Relaxed crystal structures

Be2AlF7 (R-3m), relaxed in r2SCAN:
{"group": "R-3m", "cell": {"a": 5.063, "c": 18.558}, "sites": [["Al", "3a", 0, 0, 0], ["Be", "6c", 0, 0, 0.4171], ["F", "3b", 0, 0, 0.5], ["F", "18h", 0.1669, 0.3338, 0.0563]]}

KAlF4 (P4/mmm), relaxed in r2SCAN:
{"group": "P4/mmm", "cell": {"a": 3.619, "c": 6.166}, "sites": [["K", "1d", 0.5, 0.5, 0.5], ["Al", "1a", 0, 0, 0], ["F", "2g", 0, 0, 0.287], ["F", "2f", 0, 0.5, 0]]}

MgAlF5 (Immm), relaxed in r2SCAN:
{"group": "Immm", "cell": {"a": 7.347, "b": 6.126, "c": 3.515}, "sites": [["Al", "2a", 0, 0, 0], ["Mg", "2b", 0, 0.5, 0.5], ["F", "2c", 0.5, 0.5, 0], ["F", "4e", 0.2425, 0, 0], ["F", "4g", 0, 0.2979, 0]]}

LiAlF4 (Cmcm), relaxed in r2SCAN:
{"group": "Cmcm", "cell": {"a": 3.562, "b": 14.488, "c": 5.071}, "sites": [["Li", "4c", 0, 0.2877, 0.25], ["Al", "4c", 0, 0.0889, 0.25], ["F", "4a", 0, 0, 0], ["F", "4c", 0, 0.5866, 0.25], ["F", "8f", 0, 0.1781, 0.0058]]}

MgAlF5 (Immm), relaxed in HSE06:
{"group": "Immm", "cell": {"a": 7.35, "b": 6.164, "c": 3.524}, "sites": [["Al", "2a", 0, 0, 0], ["Mg", "2b", 0, 0.5, 0.5], ["F", "2c", 0.5, 0.5, 0], ["F", "4e", 0.2424, 0, 0], ["F", "4g", 0, 0.2967, 0]]}
